Relaxed point defects in CsGaP (C2/m)

Each is one defect in a periodic cell, named by the atoms that it adds and removes. Nearby atoms may have rearranged, and its site needn't be the most stable one. Unless it was free, the lattice is the bulk crystal's, which may come from another functional.

One interstitial P atom (Cs16Ga16P17, charge -1), relaxed in r2SCAN:
49
Lattice="1.2141 8.1524 -8.1904 -1.2141 8.1524 8.1904 9.4275 0 8.1388" pbc="T T T"
Cs 4.471 8.13 -2.806
P 2.087 10.147 -1.564
P 2.109 6.08 -1.508
P 7.517 8.12 -1.476
Ga 6.583 6.1 -0.382
Ga 1.264 8.12 -0.402
Ga 6.595 10.143 -0.421
Ga 1.303 4.083 -0.311
Ga 1.316 12.144 -0.304
Ga 3.947 10.032 0.111
Ga 3.939 6.082 0.172
Ga 9.283 8.159 0.252
P 8.385 6.084 1.309
P 3.092 8.078 1.26
P 8.354 10.193 1.316
P 3.147 11.88 1.308
P 3.108 4.165 1.381
P 3.837 14.968 2.345
Cs 6.133 4.008 2.681
Cs 0.814 6.181 2.709
Cs 6.072 8.142 2.653
Cs 0.739 14.161 2.673
Cs 0.818 10.096 2.753
Cs 6.11 12.316 2.78
Cs 0.564 2.393 2.917
Cs 3.221 12.297 5.233
Cs 8.529 6.109 5.272
Cs 3.224 4.044 5.377
Cs 3.201 8.12 5.449
Cs 8.449 10.15 5.358
Cs 8.66 2.013 5.458
Cs 8.658 14.216 5.497
P 6.298 4.011 6.633
P 6.22 8.099 6.72
P 6.224 12.217 6.699
P 0.995 10.202 6.826
P 0.996 6.167 7.051
Ga 5.402 6.004 7.81
Ga 5.392 10.166 7.854
Ga 0.124 8.254 8.105
Ga 8.068 4.047 8.373
Ga 8.078 8.102 8.353
Ga 8.087 12.214 8.364
Ga 2.894 5.737 8.512
Ga 2.788 10.284 8.52
P 7.287 10.19 9.447
P 7.225 6.074 9.49
P 1.73 8.663 9.987
Cs 5.322 8.305 11.234

One interstitial P atom (Cs16Ga16P17, charge -3), relaxed in r2SCAN:
49
Lattice="1.2141 8.1524 -8.1904 -1.2141 8.1524 8.1904 9.4275 0 8.1388" pbc="T T T"
Cs 1.666 9.386 -5.154
Cs 4.492 8.29 -2.841
P 2.213 6.152 -1.469
P 7.448 8.109 -1.545
P 2.229 10.191 -1.322
Ga 6.573 10.285 -0.535
Ga 6.63 6.146 -0.314
Ga 1.35 8.149 -0.296
Ga 1.365 4.077 -0.182
Ga 1.43 12.227 -0.248
Ga 9.283 8.165 0.144
Ga 4.012 6.121 0.256
Ga 4.086 10.17 0.258
P 8.387 10.205 1.05
P 3.23 4.061 1.301
P 8.489 6.154 1.386
P 3.146 8.108 1.429
P 3.331 12.226 1.43
Cs 6.168 4.061 2.694
Cs 6.191 8.233 2.687
Cs 0.921 10.391 2.731
Cs 0.917 14.107 2.69
Cs 6.502 12.228 2.843
Cs 0.362 6.98 3.031
Cs 2.6 4.135 4.76
Cs 3.258 8.037 5.356
Cs 3.333 12.231 5.45
Cs 8.484 5.934 5.646
Cs 8.624 10.222 5.558
Cs 8.605 14.233 5.582
Cs 8.485 2.203 5.67
P 5.698 4.043 6.216
P 6.23 8.197 6.606
P 0.994 10.166 6.708
P 0.99 6.129 6.878
P 6.28 12.227 6.857
Ga 5.348 5.991 7.608
Ga 0.138 8.173 7.904
Ga 5.417 10.14 7.864
Ga 8.068 8.122 8.295
Ga 2.87 6.12 8.426
Ga 2.806 10.177 8.423
Ga 8.11 12.211 8.504
P 7.165 6.08 9.183
Ga 8.576 4.071 9.344
P 1.966 8.178 9.587
P 7.281 10.109 9.562
Cs 4.993 8.045 10.899
P 8.901 4.092 11.621

One interstitial P atom (Cs16Ga16P17, charge -2, atomic moments summing to 0.5 μB), loosely relaxed in r2SCAN:
49
Lattice="1.2141 8.1524 -8.1904 -1.2141 8.1524 8.1904 9.4275 0 8.1388" pbc="T T T"
Cs 1.954 9.816 -5.404
Cs 4.449 8.248 -2.837
P 7.416 8.081 -1.539
P 2.188 6.128 -1.434
P 2.182 10.182 -1.352
Ga 6.552 10.257 -0.535
Ga 6.619 6.094 -0.318
Ga 1.338 8.148 -0.267
Ga 1.38 12.22 -0.252
Ga 1.398 4.062 -0.227
Ga 9.263 8.131 0.151
Ga 4.053 10.184 0.243
Ga 3.992 6.104 0.281
P 8.378 10.164 1.057
P 3.186 4.037 1.354
P 8.472 6.102 1.361
P 3.15 8.14 1.421
P 3.259 12.24 1.412
Cs 6.155 4.034 2.724
Cs 6.196 8.179 2.673
Cs 0.882 14.255 2.685
Cs 0.897 10.502 2.801
Cs 6.373 12.168 2.78
Cs 0.499 7.085 3.198
Cs 2.624 4.141 4.833
Cs 3.332 8.075 5.445
Cs 8.629 10.134 5.379
Cs 3.323 12.255 5.448
Cs 8.479 2.156 5.638
Cs 8.495 5.932 5.602
Cs 8.581 14.22 5.63
P 5.741 4.049 6.263
P 6.287 8.131 6.739
P 1.002 10.168 6.72
P 6.291 12.163 6.838
P 0.991 6.121 6.856
Ga 5.362 5.947 7.679
Ga 0.143 8.151 7.886
Ga 5.442 10.124 7.91
Ga 2.866 6.086 8.428
Ga 8.133 8.116 8.386
Ga 2.82 10.172 8.445
Ga 8.117 12.168 8.489
Ga 8.551 4.034 9.116
P 7.232 6.039 9.3
P 2.001 8.134 9.558
P 7.292 10.102 9.61
Cs 5.013 8.003 10.913
P 8.667 4.302 11.442

Cs in place of one Ga atom (Cs17Ga15P16, charge -2), relaxed in r2SCAN:
48
Lattice="1.2141 8.1524 -8.1904 -1.2141 8.1524 8.1904 9.4275 0 8.1388" pbc="T T T"
Cs 4.428 8.156 -2.736
P 2.479 5.601 -1.797
P 2.506 10.725 -1.815
P 7.493 8.169 -1.452
Cs 0.959 8.174 -0.871
Ga 1.406 4.017 -0.394
Ga 1.417 12.285 -0.397
Ga 6.612 6.113 -0.342
Ga 6.603 10.204 -0.322
Ga 3.969 6.085 0.14
Ga 3.975 10.216 0.146
Ga 9.327 8.153 0.238
P 8.477 6.132 1.338
P 3.115 4.088 1.361
P 3.354 8.153 1.387
P 8.476 10.158 1.352
P 3.118 12.205 1.363
Cs 0.865 2.09 2.732
Cs 6.029 4.332 2.709
Cs 0.804 6.146 2.708
Cs 0.829 10.117 2.715
Cs 6.018 11.925 2.735
Cs 0.854 14.196 2.732
Cs 6.317 8.133 2.856
Cs 3.455 4.562 5.2
Cs 8.586 10.418 5.239
Cs 3.442 11.758 5.23
Cs 8.567 5.926 5.25
Cs 8.56 2.065 5.436
Cs 8.556 14.275 5.438
Cs 3.375 8.155 5.55
P 6.28 4.123 6.802
P 0.935 6.225 6.795
P 0.933 10.08 6.801
P 6.289 12.192 6.807
P 6.432 8.163 6.966
Ga 0.083 8.151 7.942
Ga 5.43 6.112 8.003
Ga 5.447 10.191 8.001
Ga 8.075 4.095 8.499
Ga 2.757 6.117 8.484
Ga 2.756 10.178 8.488
Ga 8.092 12.199 8.489
Ga 7.911 8.123 9.102
P 1.898 8.139 9.644
P 6.986 5.885 9.884
P 7.025 10.383 9.866
Cs 4.822 8.149 11.093

Cs in place of one Ga atom (Cs17Ga15P16, charge -1, atomic moments summing to 0.5 μB), relaxed in r2SCAN:
48
Lattice="1.2141 8.1524 -8.1904 -1.2141 8.1524 8.1904 9.4275 0 8.1388" pbc="T T T"
Cs 4.433 8.152 -2.723
P 2.45 5.672 -1.769
P 2.47 10.636 -1.779
P 7.504 8.167 -1.431
Cs 0.908 8.161 -0.616
Ga 1.422 4.035 -0.4
Ga 1.433 12.264 -0.4
Ga 6.62 6.114 -0.333
Ga 6.614 10.202 -0.316
Ga 3.975 6.096 0.164
Ga 9.34 8.154 0.243
Ga 3.984 10.199 0.175
P 8.493 6.102 1.336
P 3.122 4.085 1.364
P 8.493 10.19 1.352
P 3.128 12.209 1.367
P 3.385 8.149 1.459
Cs 0.883 2.064 2.741
Cs 6.053 4.278 2.71
Cs 0.853 10.152 2.743
Cs 6.053 11.997 2.725
Cs 0.874 14.226 2.739
Cs 0.838 6.126 2.753
Cs 6.365 8.137 2.861
Cs 3.44 4.48 5.226
Cs 8.594 5.962 5.247
Cs 8.609 10.374 5.244
Cs 3.433 11.834 5.233
Cs 8.566 2.058 5.429
Cs 8.567 14.281 5.436
Cs 3.342 8.155 5.473
P 6.296 4.119 6.787
P 0.948 6.207 6.783
P 0.944 10.093 6.781
P 6.3 12.195 6.792
P 6.362 8.159 6.911
Ga 0.097 8.151 7.925
Ga 5.388 6.08 7.959
Ga 5.397 10.227 7.959
Ga 8.12 4.091 8.449
Ga 8.128 12.205 8.445
Ga 2.749 6.112 8.475
Ga 2.747 10.18 8.477
Ga 7.596 8.136 8.991
P 1.92 8.141 9.617
P 7.04 5.955 9.826
P 7.06 10.323 9.813
Cs 4.79 8.149 11.151

Cs in place of one P atom (Cs17Ga16P15, charge +2), relaxed in r2SCAN:
48
Lattice="1.2141 8.1524 -8.1904 -1.2141 8.1524 8.1904 9.4275 0 8.1388" pbc="T T T"
Cs 4.468 8.262 -2.407
P 2.133 6.162 -1.47
P 7.527 8.209 -1.469
P 2.163 10.285 -1.365
Ga 1.267 4.134 -0.406
Ga 6.651 6.163 -0.355
Ga 1.31 8.18 -0.317
Ga 6.629 10.221 -0.298
Ga 1.307 12.258 -0.193
Ga 3.954 6.101 0.226
Ga 9.32 8.252 0.219
Ga 4.005 10.174 0.314
P 3.052 4.063 1.307
P 8.473 6.197 1.297
P 3.14 8.116 1.349
P 8.455 10.227 1.355
P 3.166 12.16 1.48
Cs 3.286 15.695 2.308
Cs 6.122 4.14 2.57
Cs 6.146 8.185 2.746
Cs 0.836 10.038 2.734
Cs 0.726 2.089 2.778
Cs 0.844 6.118 2.785
Cs 6.269 12.231 2.854
Cs 0.459 13.736 3.022
Cs 3.248 4.03 5.137
Cs 8.502 2.182 5.304
Cs 3.335 12.349 5.35
Cs 8.463 6.164 5.425
Cs 3.232 8.178 5.385
Cs 8.566 10.171 5.416
Cs 8.717 14.277 5.616
P 0.908 10.4 6.427
P 6.201 4.089 6.738
P 6.225 8.159 6.783
P 6.262 12.232 6.771
P 1.084 6.22 7.094
Ga 5.515 6.116 7.898
Ga 0.204 8.562 7.876
Ga 5.381 10.164 7.88
Ga 3.012 5.549 8.236
Ga 2.52 10.245 8.287
Ga 8.102 4.063 8.374
Ga 8.115 8.181 8.413
Ga 8.071 12.247 8.432
P 7.309 6.097 9.519
P 7.243 10.227 9.534
Cs 5.427 8.173 11.14

Cs in place of one P atom (Cs17Ga16P15, charge +4), loosely relaxed in r2SCAN:
48
Lattice="1.2141 8.1524 -8.1904 -1.2141 8.1524 8.1904 9.4275 0 8.1388" pbc="T T T"
Cs 4.402 8.185 -2.618
P 7.452 8.163 -1.587
P 2.152 6.104 -1.397
P 2.14 10.233 -1.401
Ga 6.609 6.14 -0.381
Ga 6.605 10.19 -0.381
Ga 1.306 8.168 -0.282
Ga 1.262 4.158 -0.221
Ga 1.236 12.167 -0.219
Ga 9.16 8.15 0.092
Ga 4.023 6.209 0.225
Ga 4.001 10.14 0.233
P 8.441 6.167 1.257
P 8.439 10.143 1.259
P 3.169 4.179 1.399
P 3.144 8.16 1.362
P 3.114 12.142 1.433
Cs 0.632 2.201 2.743
Cs 6.241 4.208 2.802
Cs 0.859 6.186 2.814
Cs 6.144 8.159 2.775
Cs 0.858 10.087 2.823
Cs 6.228 12.115 2.802
Cs 0.567 14.025 2.855
Cs 3.253 4.019 5.205
Cs 3.239 12.285 5.263
Cs 8.629 2.23 5.387
Cs 3.258 8.153 5.436
Cs 8.525 10.12 5.418
Cs 8.599 14.09 5.396
Cs 8.517 6.214 5.451
P 6.239 4.106 6.746
P 6.219 12.203 6.76
P 6.22 8.162 6.872
P 0.997 6.143 7.111
P 1.005 10.151 7.163
Ga -0.209 8.149 7.454
Ga 5.542 6.1 7.939
Ga 5.539 10.199 7.963
Ga 3.035 5.499 8.285
Ga 3.039 10.726 8.341
Ga 8.071 4.065 8.422
Ga 8.065 12.24 8.425
Ga 8.121 8.158 8.486
P 7.286 6.069 9.602
P 7.292 10.238 9.612
Cs 2.076 8.052 9.983
Cs 5.399 8.17 11.178

Cs in place of one P atom (Cs17Ga16P15, charge -2), loosely relaxed in r2SCAN:
48
Lattice="1.2141 8.1524 -8.1904 -1.2141 8.1524 8.1904 9.4275 0 8.1388" pbc="T T T"
Cs 4.363 7.922 -2.203
P 7.412 8.088 -1.593
P 2.148 10.198 -1.498
P 2.044 5.98 -1.415
Ga 1.263 3.902 -0.408
Ga 6.715 6.054 -0.41
Ga 1.289 8.1 -0.367
Ga 6.592 10.125 -0.446
Ga 1.384 12.263 -0.229
Ga 9.335 8.173 0.077
Ga 3.974 10.155 0.242
Ga 3.906 5.89 0.259
P 3.011 3.934 1.323
P 8.481 6.076 1.293
P 3.16 8.076 1.259
P 8.333 10.117 1.253
P 3.15 12.016 1.452
Cs 6.108 3.94 2.5
Cs 0.933 14.358 2.6
Cs 0.963 6.247 2.726
Cs 6.138 8.084 2.663
Cs 0.764 10.104 2.681
Cs 6.157 12.258 2.686
Cs 3.256 1.093 2.99
Cs 0.244 2.745 2.957
Cs 8.575 5.947 5.184
Cs 8.537 1.925 5.261
Cs 3.334 12.302 5.281
Cs 3.281 8.095 5.43
Cs 8.52 10.108 5.467
Cs 3.189 4.236 5.633
P 0.944 10.197 6.514
P 6.455 12.344 6.539
P 6.269 3.967 6.595
P 6.343 7.998 6.621
P 1.048 6.313 7.227
Ga 5.431 10.21 7.55
Ga 5.416 6.017 7.863
Ga 0.14 8.49 8.202
Ga 2.792 10.018 8.22
Ga 8.076 3.928 8.259
Ga 8.12 8.047 8.307
Ga 8.152 12.233 8.346
Ga 2.808 6.281 8.969
P 7.231 10.139 9.312
P 7.415 5.971 9.462
Cs 5.287 7.958 10.878
Cs 7.653 6.224 13.651

Cs in place of one P atom (Cs17Ga16P15, charge +1, atomic moments summing to 0.4 μB), loosely relaxed in r2SCAN:
48
Lattice="1.2141 8.1524 -8.1904 -1.2141 8.1524 8.1904 9.4275 0 8.1388" pbc="T T T"
Cs 4.551 8.296 -2.698
P 2.26 6.188 -1.59
P 7.532 8.197 -1.39
P 2.249 10.311 -1.404
Ga 1.354 4.164 -0.477
Ga 1.434 8.178 -0.385
Ga 6.773 6.166 -0.288
Ga 6.692 10.286 -0.314
Ga 1.383 12.284 -0.181
Ga 4.087 6.094 0.14
Ga 9.39 8.311 0.213
Ga 4.066 10.221 0.291
P 3.129 4.115 1.221
P 3.299 8.068 1.255
P 8.543 10.311 1.339
P 8.683 6.234 1.393
P 3.169 12.149 1.514
Cs 1.536 15.05 2.226
Cs 6.144 4.219 2.619
Cs 0.995 9.735 2.61
Cs 0.902 6.083 2.695
Cs 6.258 8.243 2.709
Cs 0.857 2.247 2.781
Cs 6.259 12.305 2.787
Cs -0.123 12.562 3.842
Cs 8.402 1.956 5.221
Cs 3.292 4.206 5.358
Cs 3.302 8.198 5.416
Cs 8.646 10.25 5.406
Cs 3.488 12.296 5.387
Cs 8.73 14.336 5.486
Cs 8.481 6.417 5.559
P 0.941 10.402 6.338
P 6.337 4.129 6.673
P 6.248 8.273 6.833
P 6.409 12.288 6.806
P 1.086 6.298 7.074
Ga 0.192 8.586 7.684
Ga 5.509 6.126 7.866
Ga 5.424 10.283 7.922
Ga 8.175 4.141 8.333
Ga 2.515 10.113 8.411
Ga 8.116 8.253 8.463
Ga 8.205 12.281 8.471
Ga 2.976 5.943 8.551
P 7.312 6.168 9.527
P 7.301 10.283 9.631
Cs 4.843 8.225 10.772

Cs in place of one P atom (Cs17Ga16P15, charge +3, atomic moments summing to 0.4 μB), loosely relaxed in r2SCAN:
48
Lattice="1.2141 8.1524 -8.1904 -1.2141 8.1524 8.1904 9.4275 0 8.1388" pbc="T T T"
Cs 4.381 8.169 -2.663
P 7.42 8.164 -1.529
P 2.137 6.103 -1.395
P 2.125 10.222 -1.406
Ga 6.587 6.133 -0.361
Ga 6.59 10.201 -0.365
Ga 1.278 8.164 -0.29
Ga 1.283 4.13 -0.222
Ga 1.257 12.18 -0.218
Ga 9.149 8.153 0.148
Ga 3.992 6.207 0.242
Ga 3.975 10.129 0.243
P 8.416 6.146 1.295
P 8.417 10.163 1.297
P 3.158 4.192 1.443
P 3.099 8.159 1.376
P 3.106 12.096 1.476
Cs 0.703 2.069 2.675
Cs 0.685 14.235 2.698
Cs 6.234 4.161 2.81
Cs 0.82 6.152 2.813
Cs 6.111 8.157 2.755
Cs 0.796 10.126 2.821
Cs 6.225 12.154 2.81
Cs 3.24 3.99 5.195
Cs 3.219 12.319 5.206
Cs 8.526 6.192 5.402
Cs 3.208 8.149 5.375
Cs 8.511 10.137 5.402
Cs 8.672 2.186 5.491
Cs 8.663 14.118 5.515
P 6.244 4.092 6.731
P 6.211 12.224 6.741
P 6.169 8.149 6.838
P 1.021 10.17 7.047
P 1.02 6.132 7.056
Ga -0.175 8.161 7.827
Ga 5.493 6.07 7.92
Ga 5.479 10.216 7.92
Ga 2.976 5.445 8.27
Ga 2.982 10.802 8.263
Ga 8.075 4.064 8.428
Ga 8.082 8.149 8.436
Ga 8.053 12.234 8.433
P 7.268 6.071 9.567
P 7.252 10.223 9.565
Cs 2.418 8.115 9.857
Cs 5.59 8.144 11.352

Cs in place of one P atom (Cs17Ga16P15, charge -1, atomic moments summing to 0.5 μB), relaxed in r2SCAN:
48
Lattice="1.2141 8.1524 -8.1904 -1.2141 8.1524 8.1904 9.4275 0 8.1388" pbc="T T T"
Cs 4.36 7.93 -2.317
P 7.453 8.111 -1.569
P 2.031 6.013 -1.468
P 2.139 10.204 -1.501
Ga 1.221 3.944 -0.489
Ga 6.569 10.145 -0.452
Ga 6.689 6.091 -0.4
Ga 1.257 8.113 -0.385
Ga 1.384 12.229 -0.187
Ga 9.325 8.227 0.12
Ga 3.877 5.952 0.215
Ga 3.959 10.129 0.237
P 3.003 3.947 1.235
P 8.512 6.131 1.272
P 3.107 8.057 1.257
P 8.322 10.159 1.251
P 3.164 11.996 1.47
Cs 6.159 4.16 2.462
Cs 6.103 8.13 2.64
Cs 0.968 14.382 2.606
Cs 0.921 6.097 2.731
Cs 0.75 10.068 2.679
Cs 6.175 12.216 2.721
Cs 0.434 2.293 2.786
Cs 3.874 1.421 3.08
Cs 8.471 1.994 5.195
Cs 8.536 6.001 5.189
Cs 3.295 12.289 5.262
Cs 3.23 8.091 5.399
Cs 8.513 10.144 5.394
Cs 8.868 14.285 5.626
Cs 3.153 4.289 5.668
P 0.855 10.228 6.392
P 6.229 3.982 6.587
P 6.286 8.039 6.635
P 6.342 12.257 6.654
P 1.078 6.308 7.311
Ga 5.383 10.124 7.674
Ga 5.394 6.029 7.883
Ga 0.187 8.485 8.106
Ga 2.568 10.071 8.142
Ga 8.074 3.934 8.225
Ga 8.092 8.063 8.304
Ga 8.112 12.188 8.4
Ga 2.842 6.247 9.061
P 7.428 5.948 9.389
P 7.168 10.109 9.418
Cs 5.493 7.747 11.064

Ga in place of one Cs atom (Cs15Ga17P16, charge -2), loosely relaxed in r2SCAN:
48
Lattice="1.2141 8.1524 -8.1904 -1.2141 8.1524 8.1904 9.4275 0 8.1388" pbc="T T T"
Cs 4.792 8.117 -3.061
P 2.232 6.124 -1.543
P 2.251 10.192 -1.504
P 7.45 8.223 -1.134
Ga 1.342 8.144 -0.448
Ga 1.3 4.112 -0.32
Ga 1.289 12.173 -0.313
Ga 6.596 6.091 -0.242
Ga 6.641 10.317 -0.096
Ga 4.002 6.112 0.197
Ga 3.99 10.188 0.291
Ga 9.28 8.185 0.432
P 3.193 4.038 1.264
P 3.088 8.132 1.322
P 3.078 12.206 1.384
P 8.402 5.983 1.461
P 8.484 10.273 1.554
Cs 6.204 12.615 2.612
Cs 6.107 3.645 2.708
Cs 6.105 8.146 2.708
Cs 0.629 10.047 2.663
Cs 0.839 14.29 2.711
Cs 0.895 2.087 2.796
Cs 1.322 5.955 3.145
Cs 8.558 6.009 5.338
Cs 3.232 12.13 5.317
Cs 8.39 14.452 5.292
Cs 8.327 2.038 5.443
Cs 3.124 8.179 5.402
Cs 8.572 10.252 5.384
Cs 3.373 4.137 5.601
P 6.229 8.093 6.532
P 0.814 10.178 6.718
P 6.23 12.274 6.722
P 0.724 6.109 6.78
P 6.242 4.314 7.158
Ga 5.365 10.104 7.69
Ga 5.164 6.503 8.029
Ga 0.017 8.168 7.966
Ga 8.172 8.067 8.239
Ga 2.748 10.134 8.327
Ga 2.63 6.17 8.359
Ga 8.031 12.169 8.401
Ga 8.162 4.255 8.63
P 7.082 9.936 9.379
P 1.93 8.187 9.544
P 7.899 6.341 9.891
Ga 5.797 7.715 10.311

Ga in place of one Cs atom (Cs15Ga17P16, charge -4), loosely relaxed in r2SCAN:
48
Lattice="1.2141 8.1524 -8.1904 -1.2141 8.1524 8.1904 9.4275 0 8.1388" pbc="T T T"
Cs 4.745 8.152 -2.878
P 2.275 6.12 -1.459
P 2.277 10.213 -1.465
P 7.469 8.181 -1.074
Ga 1.285 4.024 -0.378
Ga 1.415 8.167 -0.362
Ga 1.317 12.338 -0.38
Ga 6.68 6.07 -0.141
Ga 6.667 10.264 -0.127
Ga 4.033 6.094 0.298
Ga 4.041 10.244 0.284
Ga 9.35 8.164 0.423
P 3.132 4.027 1.298
P 3.19 12.327 1.294
P 3.18 8.171 1.388
P 8.522 6.043 1.569
P 8.533 10.26 1.565
Cs 6.149 3.805 2.623
Cs 0.986 1.969 2.746
Cs 6.179 12.445 2.717
Cs 0.987 14.333 2.717
Cs 0.964 6.109 2.832
Cs 6.191 8.154 2.781
Cs 0.981 10.274 2.824
Cs 8.099 1.877 5.049
Cs 8.069 14.455 5.085
Cs 8.639 5.961 5.427
Cs 3.278 4.249 5.47
Cs 3.134 8.157 5.525
Cs 8.616 10.342 5.475
Cs 3.326 12.103 5.517
P 0.516 6.124 6.4
P 0.548 10.209 6.489
P 6.378 8.115 6.7
P 6.265 12.232 6.949
P 6.27 4.111 6.951
Ga -0.023 8.141 7.706
Ga 5.49 6.344 8.138
Ga 2.81 10.159 8.236
Ga 2.918 6.154 8.286
Ga 5.423 9.717 8.277
Ga 8.27 8.134 8.413
Ga 8.178 4.121 8.508
Ga 8.166 12.194 8.495
P 2.038 8.142 9.327
P 7.479 6.176 9.62
P 7.5 10.107 9.592
Ga 4.392 8.033 10.308

Ga in place of one Cs atom (Cs15Ga17P16, charge -1, atomic moments summing to 0.4 μB), relaxed in r2SCAN:
48
Lattice="1.2141 8.1524 -8.1904 -1.2141 8.1524 8.1904 9.4275 0 8.1388" pbc="T T T"
Cs 4.79 8.133 -3.012
P 2.233 6.134 -1.46
P 2.243 10.18 -1.452
P 7.479 8.175 -1.193
Ga 1.356 8.157 -0.367
Ga 1.323 4.104 -0.297
Ga 1.324 12.198 -0.292
Ga 6.627 6.095 -0.22
Ga 6.634 10.241 -0.193
Ga 4.013 6.117 0.274
Ga 4.012 10.183 0.294
Ga 9.299 8.156 0.39
P 3.155 4.06 1.356
P 3.109 8.148 1.388
P 3.134 12.221 1.385
P 8.434 6.035 1.486
P 8.465 10.266 1.493
Cs 6.134 8.166 2.725
Cs 0.728 10.18 2.691
Cs 6.137 12.502 2.716
Cs 0.886 14.276 2.736
Cs 0.905 2.033 2.789
Cs 6.112 3.791 2.755
Cs 0.902 6.068 2.827
Cs 8.411 14.438 5.264
Cs 8.398 1.958 5.354
Cs 8.594 6.042 5.358
Cs 3.171 8.151 5.408
Cs 8.595 10.29 5.371
Cs 3.274 12.175 5.424
Cs 3.305 4.15 5.507
P 6.282 8.15 6.584
P 0.825 6.112 6.798
P 0.861 10.182 6.767
P 6.281 12.27 6.78
P 6.265 4.126 6.87
Ga 5.375 10.123 7.782
Ga 5.404 6.289 7.919
Ga 0.056 8.158 7.979
Ga 8.143 8.135 8.285
Ga 2.744 6.159 8.441
Ga 2.766 10.155 8.401
Ga 8.117 4.094 8.473
Ga 8.065 12.201 8.462
P 7.099 9.972 9.507
P 7.369 6.218 9.551
P 1.987 8.168 9.563
Ga 5.506 7.969 10.371

Ga in place of one Cs atom (Cs15Ga17P16, charge -3, atomic moments summing to 0.3 μB), relaxed in r2SCAN:
48
Lattice="1.2141 8.1524 -8.1904 -1.2141 8.1524 8.1904 9.4275 0 8.1388" pbc="T T T"
Cs 4.76 8.129 -2.881
P 2.248 6.128 -1.478
P 2.254 10.197 -1.448
P 7.541 8.277 -1.167
Ga 1.288 4.074 -0.37
Ga 1.374 8.153 -0.362
Ga 6.755 6.161 -0.275
Ga 1.308 12.268 -0.318
Ga 6.681 10.26 -0.152
Ga 4.045 6.127 0.251
Ga 4.036 10.22 0.289
Ga 9.348 8.19 0.409
P 3.1 4.072 1.321
P 3.149 8.156 1.391
P 3.165 12.266 1.36
P 8.505 6.086 1.518
P 8.536 10.28 1.552
Cs 6.146 3.844 2.532
Cs 6.183 8.162 2.737
Cs 0.943 1.997 2.83
Cs 0.839 6.107 2.752
Cs 0.882 10.242 2.76
Cs 6.179 12.393 2.831
Cs 0.933 14.267 2.771
Cs 8.276 2.027 5.063
Cs 3.308 4.16 5.444
Cs 8.617 6.035 5.389
Cs 3.198 8.2 5.461
Cs 8.551 10.307 5.497
Cs 3.388 12.138 5.559
P 0.736 10.189 6.622
P 6.435 12.543 6.64
P 0.845 6.123 6.684
P 6.294 8.066 6.669
P 6.285 4.058 6.847
Ga 5.441 6.161 7.917
Ga 0.031 8.163 7.862
Ga 2.835 6.14 8.437
Ga 8.173 8.131 8.361
Ga 2.733 10.152 8.35
Ga 8.096 12.275 8.371
Ga 8.136 4.108 8.467
Ga 5.248 9.291 8.522
P 7.37 10.156 9.44
P 7.294 6.165 9.537
P 1.968 8.146 9.507
Ga 4.441 7.825 10.496
Cs 7.213 6.535 13.236

Ga in place of one P atom (Cs16Ga17P15, charge +2), relaxed in r2SCAN:
48
Lattice="1.2141 8.1524 -8.1904 -1.2141 8.1524 8.1904 9.4275 0 8.1388" pbc="T T T"
Cs 4.453 8.223 -2.834
P 2.165 6.161 -1.48
P 7.471 8.152 -1.486
P 2.18 10.259 -1.424
Ga 1.283 4.151 -0.355
Ga 6.639 6.13 -0.337
Ga 1.322 8.182 -0.321
Ga 6.621 10.206 -0.337
Ga 1.364 12.205 -0.162
Ga 3.975 6.143 0.201
Ga 9.202 8.224 0.209
Ga 4.027 10.116 0.253
P 3.139 4.094 1.31
P 8.49 6.153 1.308
P 3.14 8.124 1.35
P 8.449 10.202 1.355
P 3.212 12.054 1.476
Cs 6.147 4.103 2.664
Cs 6.135 8.155 2.733
Cs 0.845 14.239 2.696
Cs 0.802 2.103 2.784
Cs 0.878 6.105 2.763
Cs 0.837 10.103 2.804
Cs 6.269 12.178 2.862
Cs 8.491 2.071 5.273
Cs 8.57 6.103 5.299
Cs 3.278 12.336 5.307
Cs 3.263 4.193 5.417
Cs 3.244 8.164 5.409
Cs 8.565 10.113 5.411
Cs 8.672 14.206 5.515
P 6.289 4.06 6.72
P 0.91 10.303 6.655
P 6.248 8.061 6.765
P 6.245 12.188 6.783
P 1.047 6.31 7.204
Ga -0.09 8.413 7.824
Ga 5.513 6.031 7.924
Ga 5.555 10.105 7.852
Ga 8.114 4.063 8.404
Ga 8.116 8.096 8.431
Ga 2.666 10.297 8.354
Ga 8.081 12.202 8.461
Ga 3.003 5.818 8.688
Ga 1.962 7.951 9.313
P 7.292 6.078 9.592
P 7.257 10.149 9.56
Cs 4.996 8.108 10.988

Ga in place of one P atom (Cs16Ga17P15, charge +1, atomic moments summing to 0.5 μB), relaxed in r2SCAN:
48
Lattice="1.2141 8.1524 -8.1904 -1.2141 8.1524 8.1904 9.4275 0 8.1388" pbc="T T T"
Cs 4.43 8.193 -2.833
P 2.158 6.14 -1.466
P 7.452 8.152 -1.51
P 2.185 10.262 -1.42
Ga 6.632 6.119 -0.365
Ga 6.619 10.197 -0.353
Ga 1.299 4.117 -0.331
Ga 1.32 8.176 -0.316
Ga 1.362 12.224 -0.156
Ga 3.987 6.119 0.204
Ga 9.202 8.195 0.177
Ga 4.027 10.122 0.255
P 3.149 4.083 1.331
P 8.463 6.144 1.307
P 3.151 8.118 1.344
P 8.44 10.186 1.34
P 3.216 12.052 1.484
Cs 6.15 4.097 2.68
Cs 0.9 6.103 2.727
Cs 6.129 8.151 2.737
Cs 0.825 14.191 2.716
Cs 0.803 2.095 2.781
Cs 0.83 10.101 2.783
Cs 6.261 12.198 2.838
Cs 8.512 2.056 5.299
Cs 8.557 6.102 5.329
Cs 3.267 4.196 5.446
Cs 3.257 8.166 5.43
Cs 8.564 10.121 5.418
Cs 3.286 12.287 5.355
Cs 8.706 14.234 5.465
P 6.292 4.065 6.722
P 0.926 10.259 6.723
P 6.302 12.229 6.73
P 6.256 8.087 6.767
P 1.057 6.308 7.199
Ga 5.48 10.172 7.827
Ga 5.496 6.045 7.929
Ga -0.14 8.367 7.855
Ga 8.114 4.06 8.404
Ga 8.11 8.126 8.422
Ga 2.781 10.276 8.381
Ga 8.1 12.224 8.437
Ga 2.998 5.858 8.716
Ga 1.898 7.99 9.325
P 7.247 10.181 9.529
P 7.301 6.094 9.584
Cs 4.976 8.143 10.932
